Relaxed structures: Ru(0001) on SiO2(0001) (quartz structure)

The metal film is strained to fit the substrate, and the learned potential PET-MAD placed it. DFT then relaxed the substrate's upper half and the film's two nearest planes, with the rest of the film rigid.

The substrate's slab alone (72 O and 36 Si atoms), relaxed in r2SCAN+rVV10:
108
Lattice="-4.8728 8.4399 0 -9.7456 0 0 0 0 34.4056" pbc="T T F"
O -9.951 3.939 5.5
O -5.078 3.939 5.5
O -12.387 8.159 5.5
O -7.515 8.159 5.5
O -7.899 2.287 5.584
O -3.026 2.287 5.584
O -10.335 6.507 5.584
O -5.462 6.507 5.584
O -9.962 0.677 5.731
O -5.089 0.677 5.731
O -12.398 4.896 5.731
O -7.525 4.896 5.731
Si -8.489 3.673 6.125
Si -3.616 3.673 6.125
Si -10.925 7.893 6.125
Si -6.052 7.893 6.125
Si -8.427 0.877 6.151
Si -3.554 0.877 6.151
Si -10.864 5.097 6.151
Si -5.991 5.097 6.151
O -8.633 3.557 7.739
O -3.76 3.557 7.739
O -11.069 7.777 7.739
O -6.196 7.777 7.739
O -8.295 0.825 7.778
O -3.422 0.825 7.778
O -10.732 5.045 7.778
O -5.859 5.045 7.778
Si -9.812 4.088 8.711
Si -4.939 4.088 8.711
Si -12.248 8.308 8.711
Si -7.375 8.308 8.711
O -10.775 2.926 9.27
O -5.902 2.926 9.27
O -13.211 7.146 9.27
O -8.338 7.146 9.27
O -6.67 0.557 9.984
O -1.797 0.557 9.984
O -9.106 4.777 9.984
O -4.233 4.777 9.984
Si -6.011 1.922 10.525
Si -1.138 1.922 10.525
Si -8.447 6.142 10.525
Si -3.575 6.142 10.525
O -9.405 1.703 11.128
O -4.532 1.703 11.128
O -11.841 5.923 11.128
O -6.968 5.923 11.128
O -6.96 2.487 11.708
O -2.087 2.487 11.708
O -9.397 6.707 11.708
O -4.524 6.707 11.708
Si -8.44 2.261 12.306
Si -3.567 2.261 12.306
Si -10.877 6.481 12.306
Si -6.004 6.481 12.306
O -8.932 3.669 12.927
O -4.059 3.669 12.927
O -11.368 7.889 12.927
O -6.495 7.889 12.927
O -8.433 1.137 13.474
O -3.561 1.137 13.474
O -10.87 5.357 13.474
O -5.997 5.357 13.474
Si -9.93 4.202 14.089
Si -5.057 4.202 14.089
Si -12.366 8.422 14.089
Si -7.493 8.422 14.089
O -10.777 2.94 14.622
O -5.905 2.94 14.622
O -13.214 7.16 14.622
O -8.341 7.16 14.622
O -6.703 0.588 15.357
O -1.831 0.588 15.357
O -9.14 4.808 15.357
O -4.267 4.808 15.357
Si -6.163 2.003 15.905
Si -1.29 2.003 15.905
Si -8.599 6.223 15.905
Si -3.726 6.223 15.905
O -9.749 1.682 16.839
O -4.877 1.682 16.839
O -12.186 5.902 16.839
O -7.313 5.902 16.839
O -7.207 2.772 16.874
O -2.334 2.772 16.874
O -9.643 6.992 16.874
O -4.77 6.992 16.874
Si -9.64 1.601 18.464
Si -4.767 1.601 18.464
Si -7.186 2.949 18.487
Si -2.313 2.949 18.487
Si -12.076 5.821 18.464
Si -7.203 5.821 18.464
Si -9.622 7.169 18.487
Si -4.75 7.169 18.487
O -9.046 0.174 18.89
O -4.173 0.174 18.89
O -11.482 4.394 18.89
O -6.61 4.394 18.89
O -8.683 2.767 19.025
O -3.81 2.767 19.025
O -11.119 6.987 19.025
O -6.246 6.987 19.025
O -6.226 1.814 19.114
O -1.354 1.814 19.114
O -8.663 6.034 19.114
O -3.79 6.034 19.114

The strained film alone (52 Ru atoms), relaxed in r2SCAN+rVV10:
52
Lattice="-4.8728 8.4399 0 -9.7456 0 0 0 0 34.4056" pbc="T T F"
Ru -1.3 0.409 21.456
Ru -8.422 1.058 21.456
Ru -5.798 1.707 21.456
Ru -3.174 2.357 21.456
Ru -10.296 3.006 21.456
Ru -7.672 3.655 21.456
Ru -5.048 4.304 21.456
Ru -12.17 4.954 21.456
Ru -9.546 5.603 21.456
Ru -6.923 6.252 21.456
Ru -4.299 6.901 21.456
Ru -11.421 7.55 21.456
Ru -8.797 8.2 21.456
Ru -5.423 0.192 23.502
Ru -2.799 0.842 23.502
Ru -9.921 1.491 23.502
Ru -7.297 2.14 23.502
Ru -4.674 2.789 23.502
Ru -2.05 3.438 23.502
Ru -9.171 4.088 23.502
Ru -6.548 4.737 23.502
Ru -3.924 5.386 23.502
Ru -11.046 6.035 23.502
Ru -8.422 6.685 23.502
Ru -5.798 7.334 23.502
Ru -12.92 7.983 23.502
Ru -1.299 0.409 25.625
Ru -8.421 1.058 25.625
Ru -5.797 1.708 25.625
Ru -3.173 2.357 25.625
Ru -10.295 3.006 25.625
Ru -7.671 3.655 25.625
Ru -5.047 4.305 25.625
Ru -12.169 4.954 25.625
Ru -9.545 5.603 25.625
Ru -6.921 6.252 25.625
Ru -4.298 6.901 25.625
Ru -11.419 7.551 25.625
Ru -8.796 8.2 25.625
Ru -5.422 0.193 27.753
Ru -2.798 0.842 27.753
Ru -9.92 1.491 27.753
Ru -7.296 2.14 27.753
Ru -4.672 2.79 27.753
Ru -2.049 3.439 27.753
Ru -9.17 4.088 27.753
Ru -6.547 4.737 27.753
Ru -3.923 5.387 27.753
Ru -11.045 6.036 27.753
Ru -8.421 6.685 27.753
Ru -5.797 7.334 27.753
Ru -12.919 7.983 27.753
